Relaxed structures from a DFT study of interstitial C near the interface of SiO2 on the polar faces of 4H-SiC

They can include metastable forms and reference structures, such as a clean host or a free molecule. Learned potentials proposed many of the starting structures, and made any amorphous part.

A periodic cell (C92H8O63Si120, charge +4), relaxed in r2SCAN:
283
Lattice="11.0972 0 0 -0.4268 11.089 0 -0.8096 0.6209 25.9901" pbc="T T T"
C 4.05 4.638 0.489
C 4.925 1.639 0.636
C 3.172 7.633 0.606
C 10.851 0.115 0.744
C 7.964 1.047 0.702
C 1.882 2.391 0.743
C 0.952 5.288 0.681
C 6.166 6.863 0.683
C 8.281 9.033 0.684
C 2.317 10.57 0.739
C 10.005 3.048 0.762
C 7.023 3.888 0.759
C 9.201 6.051 0.766
C 0.192 8.297 0.783
C 5.302 9.821 0.766
Si 3.619 2.91 1.224
Si 2.757 5.879 1.162
Si 6.576 2.18 1.337
Si 5.726 5.139 1.282
Si 7.84 7.354 1.349
Si 4.874 8.097 1.32
Si 1.904 8.838 1.33
Si 7.022 10.332 1.255
Si 4.026 11.054 1.349
Si 1.454 0.669 1.364
Si 0.585 3.573 1.377
Si 8.725 4.309 1.379
Si -0.225 6.627 1.442
Si 9.977 9.517 1.367
Si 9.629 1.368 1.485
C 2.747 5.847 3.114
C 1.47 0.675 3.247
C 6.6 2.151 3.222
C 3.621 2.903 3.154
C 8.736 4.361 3.25
C 5.729 5.113 3.184
C 7.885 7.318 3.222
C 4.883 8.074 3.205
C 1.909 8.811 3.219
C 10.005 9.526 3.248
C 7.04 10.315 3.179
C 4.039 11.039 3.23
C 9.603 1.393 3.32
C 0.617 3.615 3.251
C -0.219 6.575 3.276
Si 3.185 1.185 3.849
Si 5.307 3.393 3.837
Si 2.339 4.131 3.816
Si 4.45 6.347 3.821
Si 6.589 8.581 3.834
Si 6.169 0.436 3.86
Si 0.21 1.901 3.915
Si 8.297 2.638 3.888
Si 10.441 4.848 3.889
Si 7.435 5.598 3.854
Si 1.503 7.086 3.851
Si 9.58 7.82 3.891
Si 3.609 9.316 3.86
Si 0.622 10.037 3.873
Si 8.726 10.761 3.895
C 5.32 3.385 5.738
C 2.344 4.129 5.729
C 7.448 5.6 5.746
C 4.461 6.345 5.725
C 1.496 7.078 5.744
C 6.599 8.568 5.732
C 6.177 0.425 5.753
C 3.19 1.177 5.75
C 0.205 1.903 5.789
C 8.302 2.639 5.77
C 10.445 4.855 5.768
C 9.589 7.813 5.769
C 3.615 9.308 5.752
C 0.628 10.035 5.765
C 8.73 10.764 5.775
Si 1.49 0.671 6.396
Si 9.587 1.404 6.391
Si 6.594 2.146 6.387
Si 3.619 2.895 6.38
Si 0.642 3.63 6.383
Si 8.733 4.365 6.38
Si 5.74 5.11 6.369
Si 2.77 5.845 6.378
Si -0.213 6.581 6.377
Si 7.874 7.328 6.371
Si 4.892 8.069 6.37
Si 1.916 8.803 6.385
Si 10.019 9.539 6.395
Si 7.024 10.283 6.396
Si 4.045 11.03 6.388
C 1.487 0.676 8.284
C 9.584 1.407 8.271
C 6.591 2.143 8.279
C 3.622 2.894 8.278
C 0.643 3.633 8.27
C 8.737 4.365 8.264
C 5.741 5.114 8.261
C 2.77 5.849 8.274
C -0.213 6.588 8.26
C 7.874 7.335 8.254
C 4.896 8.071 8.264
C 1.917 8.805 8.273
C 10.018 9.546 8.278
C 7.022 10.287 8.287
C 4.044 11.029 8.283
Si 7.881 0.922 8.92
Si 4.889 1.658 8.937
Si 1.923 2.402 8.908
Si 10.033 3.123 8.874
Si 7.017 3.87 8.873
Si 4.043 4.613 8.916
Si 1.068 5.355 8.898
Si 9.165 6.106 8.854
Si 6.17 6.84 8.895
Si 3.199 7.574 8.914
Si 0.209 8.316 8.889
Si 8.306 9.056 8.903
Si 5.316 9.791 8.923
Si 2.342 10.53 8.911
Si -0.653 11.275 8.904
C 9.167 6.107 10.734
C 7.885 0.928 10.833
C 1.929 2.406 10.815
C 10.042 3.118 10.769
C 7.018 3.864 10.76
C 4.048 4.615 10.828
C 1.07 5.354 10.81
C 6.172 6.842 10.795
C 3.203 7.579 10.822
C 0.208 8.322 10.78
C 8.307 9.059 10.801
C 5.317 9.794 10.829
C 2.338 10.535 10.798
C -0.655 11.283 10.799
C 4.884 1.658 10.866
Si 8.741 4.361 11.248
Si -0.225 6.6 11.344
Si 1.486 0.677 11.411
Si 9.597 1.412 11.447
Si 6.598 2.155 11.45
Si 0.647 3.616 11.394
Si 5.766 5.112 11.4
Si 7.881 7.327 11.384
Si 1.915 8.817 11.42
Si 10.023 9.556 11.4
Si 3.614 2.908 11.504
Si 2.784 5.86 11.457
Si 4.905 8.076 11.477
Si 7.022 10.287 11.45
Si 4.027 11.005 11.486
C 8.768 4.368 13.102
C 1.485 0.689 13.264
C 5.803 5.102 13.289
C -0.232 6.593 13.274
C 7.903 7.321 13.286
C 1.893 8.822 13.291
C 10.031 9.562 13.268
C 7.023 10.295 13.341
C 9.603 1.427 13.437
C 6.598 2.165 13.383
C 0.637 3.613 13.377
C 2.797 5.877 13.363
C 4.922 8.072 13.422
C 4.017 10.989 13.405
C 3.594 2.929 13.464
Si 10.453 4.864 13.545
Si 7.535 5.582 13.791
Si 8.314 2.692 13.866
Si 1.476 7.117 13.909
Si 9.605 7.845 13.863
Si 0.632 10.06 13.902
Si 6.15 0.414 13.989
Si 3.17 1.154 13.982
Si 0.247 1.864 14.006
Si 5.333 3.42 13.994
Si 4.543 6.329 13.957
Si 6.649 8.565 13.991
Si 8.737 10.751 13.951
Si 2.296 4.215 14.063
Si 3.558 9.235 14.059
H 1.243 7.174 15.345
C 8.296 3.843 15.392
O 9.537 7.937 15.488
O 0.664 10.237 15.538
O 6.039 0.453 15.593
O 2.957 1.038 15.605
O 5.426 3.63 15.621
O 1.936 4.507 15.648
O 4.765 6.163 15.578
O 6.998 8.559 15.611
O 8.748 10.512 15.576
O 0.443 1.692 15.653
C 8.043 5.039 15.714
O 3.305 8.935 15.657
Si 8.492 9.01 16.167
Si 1.533 0.561 16.25
Si 5.088 4.909 16.575
H 7.844 5.636 16.596
Si 2.311 5.142 17.122
O 2.391 6.756 17.093
Si 3.047 8.249 17.136
Si 6.197 0.753 17.171
H 10.435 1.84 17.191
O 7.438 1.79 17.295
O 3.78 4.55 17.427
O 6.157 5.301 17.716
O 8.753 8.947 17.725
O 1.629 0.433 17.841
O 4.868 1.467 17.767
O 4.515 8.173 17.788
O 6.059 10.401 17.859
O 9.988 1.534 17.988
O 2.056 9.123 18.061
O 1.405 4.57 18.326
Si 8.571 2.158 18.402
O 8.668 3.786 18.497
Si 5.544 9.07 18.646
O 8.874 6.464 18.673
Si 8.358 7.982 18.966
Si 1.438 10.329 18.955
O 6.749 8.075 19.053
Si 4.5 2.212 19.17
O 2.933 2.593 19.258
Si 5.81 5.045 19.333
O 5.418 3.49 19.449
Si 8.652 5.069 19.496
Si 1.822 3.687 19.649
O 0.009 10.021 19.623
O 8.096 1.459 19.777
H 4.771 5.946 19.819
O 4.807 9.562 19.976
O 0.477 2.981 20.208
O 7.186 5.225 20.165
O 2.45 10.656 20.192
O 4.905 1.163 20.318
O 9.033 8.557 20.299
O 9.762 4.868 20.641
Si 4.005 10.757 20.684
Si 10.058 9.699 20.809
O 2.389 4.642 20.863
Si 8.625 1.165 21.273
Si -0.561 3.6 21.298
O 9.206 10.985 21.298
O 9.469 2.479 21.736
O 1.043 6.713 21.739
O -0.236 9.06 22.069
O 7.316 0.921 22.216
Si 1.618 5.25 22.155
O 4.478 10.648 22.234
O 0.362 4.24 22.499
Si 0.195 7.668 22.727
Si 5.591 11.501 23.054
O 9.957 6.824 23.18
O 2.502 5.503 23.5
O 5.211 1.544 23.853
O 1.138 7.934 24.033
O 8.814 4.471 24.09
O 4.127 3.707 24.22
O 9.758 2.034 24.307
O 5.076 5.992 24.301
O 3.947 8.196 24.257
O 6.71 8.219 24.283
O 2.404 10.135 24.328
O 8.707 10.373 24.321
O 6.139 10.625 24.297
O -0.003 11.231 24.319
O 2.597 1.613 24.363
Si 9.58 5.883 24.41
Si 3.67 5.18 24.568
Si 4.063 2.209 24.728
Si 2.445 8.574 24.728
Si 5.325 7.514 24.789
Si 7.314 9.669 24.805
Si 1.498 11.331 24.874
Si 9.632 11.623 24.856
Si 8.789 3.121 25.017
O 7.434 2.135 25.318
O -0.118 5.733 25.285
O 8.575 6.774 25.36
H 0.99 3.026 25.637
H 6.244 4.492 25.654
H -0.638 8.865 25.677
H 4.463 10.452 25.663

A periodic cell (C92H8O63Si120, charge -1, net moment 1 μB), relaxed in r2SCAN:
283
Lattice="11.0972 0 0 -0.4268 11.089 0 -0.8096 0.6209 25.9901" pbc="T T T"
C 4.06 4.636 0.499
C 4.932 1.636 0.641
C 3.169 7.627 0.62
C 7.96 1.044 0.731
C 0.971 5.303 0.723
C 6.156 6.864 0.693
C 8.273 9.029 0.696
C 10.849 0.114 0.757
C 1.885 2.385 0.752
C 10.012 3.054 0.779
C 7.032 3.892 0.772
C 9.182 6.069 0.809
C 0.181 8.291 0.796
C 5.303 9.817 0.777
C 2.316 10.563 0.751
Si 3.625 2.9 1.229
Si 2.753 5.855 1.167
Si 6.595 2.178 1.344
Si 5.737 5.132 1.29
Si 7.852 7.323 1.347
Si 4.876 8.086 1.328
Si 1.894 8.82 1.336
Si 7.032 10.323 1.268
Si 1.457 0.664 1.373
Si 0.604 3.581 1.38
Si 8.736 4.32 1.387
Si -0.227 6.587 1.431
Si 9.98 9.502 1.372
Si 4.033 11.045 1.356
Si 9.632 1.367 1.49
C 2.75 5.845 3.122
C 6.595 2.155 3.23
C 3.619 2.902 3.157
C 5.729 5.114 3.19
C 7.875 7.321 3.229
C 4.878 8.074 3.211
C 1.904 8.807 3.223
C 7.034 10.315 3.188
C 4.035 11.039 3.233
C 1.467 0.672 3.252
C 9.601 1.392 3.324
C 0.617 3.612 3.257
C 8.735 4.359 3.259
C -0.223 6.574 3.283
C 9.998 9.524 3.252
Si 5.31 3.39 3.841
Si 2.338 4.128 3.82
Si 4.449 6.342 3.822
Si 1.494 7.074 3.848
Si 6.592 8.573 3.835
Si 6.171 0.434 3.859
Si 3.184 1.181 3.85
Si 0.209 1.899 3.918
Si 8.298 2.636 3.891
Si 10.444 4.846 3.893
Si 7.438 5.596 3.855
Si 9.581 7.806 3.886
Si 3.606 9.309 3.859
Si 0.619 10.029 3.873
Si 8.726 10.757 3.897
C 3.185 1.175 5.748
C 5.313 3.384 5.74
C 2.338 4.126 5.732
C 7.443 5.598 5.746
C 4.456 6.343 5.726
C 1.49 7.075 5.743
C 6.594 8.568 5.733
C 3.608 9.307 5.75
C 6.172 0.426 5.751
C 0.2 1.901 5.791
C 8.298 2.638 5.772
C 10.44 4.852 5.771
C 9.584 7.811 5.766
C 0.623 10.033 5.762
C 8.726 10.764 5.777
Si 1.483 0.671 6.397
Si 9.581 1.406 6.399
Si 6.588 2.148 6.388
Si 3.612 2.895 6.382
Si 0.633 3.63 6.393
Si 8.727 4.365 6.387
Si 5.734 5.111 6.37
Si 2.761 5.846 6.379
Si -0.222 6.58 6.381
Si 7.869 7.328 6.371
Si 4.885 8.07 6.367
Si 1.908 8.801 6.384
Si 10.012 9.537 6.394
Si 7.016 10.284 6.393
Si 4.038 11.03 6.386
C 7.869 7.333 8.248
C 1.482 0.674 8.278
C 9.581 1.411 8.273
C 6.586 2.144 8.273
C 3.613 2.889 8.273
C 0.632 3.631 8.273
C 8.73 4.366 8.262
C 5.734 5.111 8.254
C 2.758 5.847 8.269
C -0.222 6.585 8.257
C 4.887 8.071 8.255
C 1.907 8.802 8.268
C 10.015 9.544 8.269
C 7.016 10.289 8.276
C 4.037 11.028 8.277
Si 7.875 0.926 8.923
Si 4.885 1.66 8.941
Si 1.911 2.403 8.921
Si 10.02 3.133 8.906
Si 7.013 3.871 8.887
Si 4.03 4.611 8.91
Si 1.052 5.353 8.915
Si 9.158 6.102 8.873
Si 6.162 6.84 8.888
Si 3.188 7.571 8.909
Si 0.198 8.307 8.9
Si 8.301 9.058 8.896
Si 5.311 9.791 8.916
Si 2.334 10.529 8.91
Si -0.659 11.273 8.905
C 9.153 6.106 10.735
C 7.881 0.93 10.821
C 1.913 2.408 10.812
C 10.024 3.131 10.789
C 7.01 3.868 10.754
C 4.027 4.611 10.802
C 1.052 5.35 10.811
C 6.16 6.843 10.773
C 3.192 7.574 10.809
C 0.196 8.302 10.781
C 8.301 9.068 10.775
C 5.312 9.791 10.815
C 2.333 10.528 10.792
C -0.658 11.279 10.783
C 4.887 1.657 10.86
Si 1.478 0.679 11.406
Si 8.724 4.374 11.351
Si 5.747 5.105 11.379
Si 2.76 5.85 11.445
Si -0.251 6.566 11.414
Si 7.877 7.333 11.372
Si 1.899 8.806 11.414
Si 10.02 9.551 11.391
Si 7.022 10.293 11.436
Si 9.593 1.419 11.462
Si 6.615 2.164 11.477
Si 3.605 2.902 11.492
Si 0.62 3.626 11.462
Si 4.898 8.07 11.458
Si 4.026 11.004 11.475
C 8.709 4.386 13.158
C 5.755 5.106 13.228
C 7.882 7.342 13.229
C 1.486 0.676 13.258
C 2.772 5.867 13.343
C -0.262 6.549 13.296
C 1.887 8.805 13.285
C 10.026 9.547 13.258
C 7.018 10.298 13.321
C 9.61 1.407 13.379
C 6.623 2.16 13.394
C 3.606 2.916 13.449
C 0.622 3.616 13.361
C 4.91 8.066 13.397
C 4.021 10.977 13.392
Si 7.475 5.606 13.829
Si 9.592 7.809 13.837
Si 4.52 6.311 13.912
Si 1.426 7.088 13.889
Si 6.65 8.56 13.945
Si 0.624 10.046 13.88
Si 8.743 10.764 13.917
Si 6.159 0.43 13.967
Si 3.171 1.145 13.954
Si 0.232 1.881 13.996
Si 8.376 2.733 13.989
Si 5.366 3.423 13.953
Si 2.276 4.185 14.02
Si 10.353 4.811 13.954
Si 3.555 9.222 14.033
H 7.471 5.634 15.304
H 1.277 7.156 15.336
O 4.743 6.169 15.543
O 9.511 7.934 15.468
O 0.691 10.188 15.529
O 6.043 0.42 15.585
O 2.987 0.997 15.585
O 0.476 1.629 15.636
C 9.074 3.251 15.65
O 5.527 3.646 15.583
O 2.051 4.455 15.636
O 6.965 8.579 15.581
O 8.737 10.508 15.551
C 9.932 4.204 15.661
O 3.333 8.931 15.655
Si 8.468 9.001 16.12
Si 1.553 0.526 16.212
Si 5.19 4.933 16.511
H 10.324 1.825 17.087
Si 2.397 5.109 17.082
O 2.413 6.729 17.089
Si 3.064 8.217 17.106
Si 6.154 0.716 17.157
O 7.339 1.756 17.411
O 3.887 4.567 17.408
O 4.796 1.409 17.739
O 6.258 5.304 17.663
O 8.722 8.944 17.691
O 4.516 8.121 17.803
O 1.243 11.49 17.816
O 9.985 1.495 17.935
O 6.006 10.364 17.859
O 2.087 9.085 18.069
O 1.51 4.562 18.321
Si 8.58 2.139 18.365
O 8.678 3.744 18.6
Si 5.543 9.027 18.645
O 8.93 6.478 18.728
Si 8.37 7.982 18.938
Si 1.478 10.316 18.93
Si 4.532 2.195 19.136
O 6.759 8.053 19.062
Si 5.855 5.026 19.247
O 2.973 2.58 19.313
O 5.473 3.462 19.388
Si 8.666 5.071 19.505
O 0.059 10.017 19.638
Si 1.866 3.696 19.651
H 4.789 5.898 19.731
O 8.175 1.405 19.772
O 4.823 9.514 19.997
O 0.499 3.013 20.195
O 7.184 5.24 20.15
O 2.495 10.659 20.17
O 4.972 1.143 20.28
O 9.029 8.612 20.265
O 9.765 4.89 20.679
Si 4.05 10.75 20.666
Si 10.087 9.7 20.806
O 2.421 4.643 20.881
Si 8.671 1.161 21.27
Si -0.544 3.614 21.294
O 9.272 10.991 21.341
O 9.505 2.48 21.736
O 1.053 6.697 21.753
O -0.228 9.024 22.059
O 7.352 0.923 22.213
Si 1.641 5.24 22.173
O 4.513 10.666 22.222
O 0.394 4.221 22.5
Si 0.195 7.641 22.747
Si 5.621 11.521 23.058
O 9.965 6.805 23.202
O 2.523 5.504 23.509
O 5.218 1.567 23.829
O 1.142 7.922 24.04
O 8.83 4.467 24.098
O 4.117 3.703 24.223
O 9.769 2.039 24.319
O 5.076 5.994 24.305
O 3.935 8.187 24.264
O 6.677 8.247 24.276
O 2.387 10.121 24.331
O 8.706 10.38 24.331
O 6.154 10.652 24.304
O -0.002 11.24 24.329
O 2.62 1.589 24.364
Si 9.591 5.882 24.467
Si 3.676 5.178 24.603
Si 4.077 2.206 24.747
Si 5.319 7.516 24.816
Si 2.44 8.564 24.761
Si 7.313 9.674 24.832
Si 1.498 11.324 24.9
Si 9.631 11.63 24.883
Si 8.797 3.128 25.042
O 7.444 2.146 25.321
O -0.093 5.668 25.282
O 8.549 6.769 25.35
H 0.993 3.019 25.647
H 6.254 4.501 25.668
H -0.65 8.864 25.691
H 4.463 10.45 25.674

A periodic cell (C92H8O63Si120, charge -2), relaxed in r2SCAN:
283
Lattice="11.0972 0 0 -0.4268 11.089 0 -0.8096 0.6209 25.9901" pbc="T T T"
C 4.05 4.633 0.498
C 4.919 1.633 0.647
C 3.16 7.622 0.618
C 7.951 1.038 0.732
C 0.962 5.298 0.722
C 6.148 6.861 0.694
C 8.266 9.021 0.703
C 10.839 0.107 0.76
C 1.875 2.381 0.753
C 10.003 3.049 0.782
C 7.024 3.887 0.771
C 9.175 6.063 0.807
C 0.172 8.286 0.796
C 5.291 9.813 0.782
C 2.307 10.558 0.753
Si 3.615 2.898 1.232
Si 2.744 5.851 1.167
Si 6.586 2.173 1.344
Si 5.728 5.127 1.288
Si 7.844 7.316 1.349
Si 4.867 8.082 1.328
Si 1.886 8.815 1.336
Si 7.023 10.317 1.267
Si 1.448 0.659 1.373
Si 0.594 3.577 1.38
Si 8.729 4.315 1.386
Si -0.235 6.582 1.43
Si 9.972 9.496 1.374
Si 4.023 11.041 1.359
Si 9.623 1.362 1.491
C 2.743 5.842 3.121
C 6.587 2.152 3.229
C 3.611 2.899 3.157
C 5.721 5.11 3.188
C 7.868 7.316 3.228
C 4.871 8.07 3.21
C 1.898 8.803 3.222
C 7.027 10.312 3.187
C 4.027 11.036 3.234
C 1.46 0.669 3.25
C 9.594 1.389 3.324
C 0.609 3.609 3.256
C 8.727 4.356 3.257
C -0.23 6.57 3.281
C 9.991 9.52 3.253
Si 5.303 3.387 3.841
Si 2.331 4.125 3.821
Si 4.443 6.339 3.823
Si 1.487 7.071 3.849
Si 6.586 8.569 3.836
Si 6.164 0.431 3.86
Si 3.177 1.178 3.851
Si 0.202 1.896 3.919
Si 8.291 2.633 3.892
Si 10.436 4.843 3.893
Si 7.431 5.593 3.857
Si 9.574 7.802 3.887
Si 3.6 9.306 3.861
Si 0.612 10.026 3.873
Si 8.72 10.753 3.898
C 6.166 0.425 5.748
C 3.18 1.174 5.744
C 5.308 3.384 5.736
C 2.333 4.126 5.729
C 7.438 5.596 5.744
C 4.451 6.342 5.723
C 1.483 7.074 5.74
C 6.588 8.566 5.731
C 3.603 9.305 5.748
C 0.195 1.9 5.788
C 8.292 2.637 5.769
C 10.434 4.851 5.768
C 9.578 7.808 5.762
C 0.618 10.031 5.759
C 8.721 10.762 5.774
Si 1.478 0.67 6.396
Si 9.575 1.405 6.399
Si 6.582 2.147 6.39
Si 3.608 2.893 6.382
Si 0.628 3.629 6.393
Si 8.722 4.365 6.389
Si 5.729 5.109 6.373
Si 2.756 5.846 6.38
Si -0.228 6.58 6.382
Si 7.864 7.326 6.375
Si 4.881 8.069 6.37
Si 1.902 8.8 6.385
Si 10.007 9.534 6.394
Si 7.011 10.282 6.394
Si 4.033 11.03 6.387
C 7.865 7.332 8.245
C 1.481 0.673 8.271
C 9.577 1.41 8.267
C 6.583 2.145 8.269
C 3.611 2.887 8.266
C 0.629 3.631 8.267
C 8.726 4.366 8.258
C 5.731 5.111 8.252
C 2.754 5.849 8.262
C -0.228 6.584 8.253
C 4.883 8.071 8.252
C 1.904 8.802 8.264
C 10.012 9.542 8.262
C 7.011 10.288 8.27
C 4.035 11.028 8.273
Si 7.872 0.925 8.921
Si 4.883 1.66 8.942
Si 1.909 2.404 8.918
Si 10.017 3.133 8.907
Si 7.012 3.873 8.892
Si 4.025 4.611 8.911
Si 1.049 5.354 8.913
Si 9.152 6.101 8.879
Si 6.159 6.839 8.895
Si 3.186 7.572 8.912
Si 0.195 8.307 8.9
Si 8.297 9.058 8.899
Si 5.308 9.791 8.919
Si 2.333 10.528 8.91
Si -0.661 11.271 8.899
C 9.149 6.106 10.736
C 7.88 0.93 10.81
C 1.913 2.407 10.801
C 10.021 3.133 10.78
C 7.01 3.869 10.754
C 4.022 4.611 10.787
C 1.048 5.354 10.8
C 6.156 6.845 10.769
C 3.19 7.577 10.806
C 0.195 8.303 10.777
C 8.298 9.067 10.766
C 5.31 9.794 10.812
C 2.336 10.528 10.787
C -0.654 11.276 10.767
C 4.886 1.658 10.858
Si 1.479 0.677 11.4
Si 9.6 1.414 11.443
Si 0.622 3.626 11.449
Si 8.713 4.386 11.372
Si 5.75 5.111 11.398
Si 2.759 5.849 11.441
Si -0.256 6.572 11.408
Si 7.867 7.324 11.4
Si 1.898 8.808 11.42
Si 10.014 9.551 11.387
Si 7.023 10.291 11.436
Si 6.614 2.168 11.471
Si 3.603 2.907 11.492
Si 4.899 8.071 11.462
Si 4.027 11.006 11.483
C 1.489 0.677 13.241
C 8.706 4.394 13.166
C 5.734 5.105 13.211
C 7.876 7.35 13.229
C 10.028 9.552 13.246
C 9.618 1.399 13.342
C 0.626 3.627 13.339
C 2.763 5.875 13.331
C -0.27 6.559 13.288
C 1.885 8.812 13.29
C 7.016 10.306 13.314
C 6.629 2.17 13.385
C 3.601 2.915 13.438
C 4.909 8.072 13.391
C 4.024 10.986 13.399
Si 9.568 7.816 13.827
Si 8.393 2.741 13.934
Si 5.362 3.44 13.939
Si 10.34 4.825 13.914
Si 4.522 6.308 13.896
Si 1.421 7.092 13.886
Si 6.66 8.556 13.945
Si 0.617 10.057 13.886
Si 8.744 10.765 13.906
Si 6.169 0.44 13.976
Si 3.164 1.149 13.964
Si 0.239 1.886 13.971
Si 2.28 4.192 14.012
Si 3.56 9.226 14.035
Si 7.447 5.611 14.081
H 1.271 7.15 15.334
O 4.703 6.183 15.529
O 9.529 7.956 15.456
O 0.666 10.22 15.529
O 8.741 10.517 15.536
O 6.073 0.453 15.591
O 2.963 1.005 15.588
O 0.481 1.673 15.595
C 9.151 3.151 15.596
O 5.5 3.617 15.571
C 9.993 4.202 15.635
O 2.063 4.468 15.633
O 6.968 8.607 15.58
O 3.341 8.945 15.655
Si 8.475 9.012 16.115
Si 1.508 0.567 16.227
H 9.222 2.422 16.39
H -0.487 4.334 16.517
Si 5.283 4.965 16.458
Si 2.479 5.123 17.068
O 2.434 6.743 17.081
Si 3.081 8.232 17.109
Si 6.22 0.722 17.173
O 3.967 4.601 17.382
O 7.398 1.745 17.456
O 6.318 5.317 17.648
O 8.74 8.911 17.681
O 4.842 1.373 17.772
O 4.528 8.14 17.813
O 6.063 10.345 17.834
O 1.27 11.501 17.821
O 2.092 9.088 18.068
O 9.998 1.333 18.168
O 1.569 4.577 18.298
Si 8.66 2.016 18.492
O 8.72 3.688 18.604
Si 5.583 9.03 18.636
O 8.958 6.434 18.714
Si 8.394 7.94 18.919
Si 1.491 10.327 18.926
Si 4.569 2.198 19.141
O 6.781 8.032 19.058
Si 5.886 5.03 19.219
O 3.008 2.594 19.299
O 5.492 3.474 19.377
Si 8.684 5.016 19.487
Si 1.903 3.707 19.632
H 4.826 5.912 19.704
O 0.092 10.004 19.659
O 7.958 1.492 19.911
O 4.883 9.551 19.991
O 7.208 5.229 20.141
O 0.547 3.03 20.191
O 9.062 8.566 20.244
O 2.527 10.651 20.165
O 4.966 1.176 20.332
O 9.77 4.864 20.689
Si 4.077 10.763 20.665
Si 10.076 9.698 20.78
O 2.444 4.668 20.87
Si 8.646 1.161 21.301
Si -0.519 3.592 21.278
O 9.215 10.96 21.31
O 9.569 2.434 21.749
O 1.048 6.706 21.75
O -0.256 9.034 22.066
Si 1.643 5.246 22.156
O 4.536 10.654 22.229
O 7.391 0.925 22.343
O 0.411 4.218 22.494
Si 0.181 7.65 22.735
Si 5.62 11.509 23.091
O 9.96 6.802 23.202
O 2.523 5.516 23.502
O 5.198 1.547 23.859
O 1.128 7.928 24.037
O 8.821 4.463 24.103
O 4.1 3.697 24.227
O 9.772 2.038 24.333
O 5.072 5.986 24.311
O 3.926 8.179 24.266
O 6.675 8.234 24.28
O 2.385 10.12 24.337
O 8.687 10.379 24.339
O -0.015 11.223 24.337
O 2.596 1.59 24.374
O 6.116 10.627 24.351
Si 9.589 5.878 24.462
Si 3.665 5.176 24.596
Si 4.056 2.201 24.754
Si 5.312 7.51 24.815
Si 2.429 8.56 24.755
Si 7.3 9.665 24.841
Si 1.486 11.317 24.901
Si 9.619 11.624 24.884
Si 8.791 3.123 25.043
O 7.439 2.139 25.323
O -0.097 5.659 25.282
O 8.55 6.765 25.351
H 0.983 3.016 25.649
H 6.246 4.496 25.667
H -0.657 8.86 25.691
H 4.451 10.446 25.681
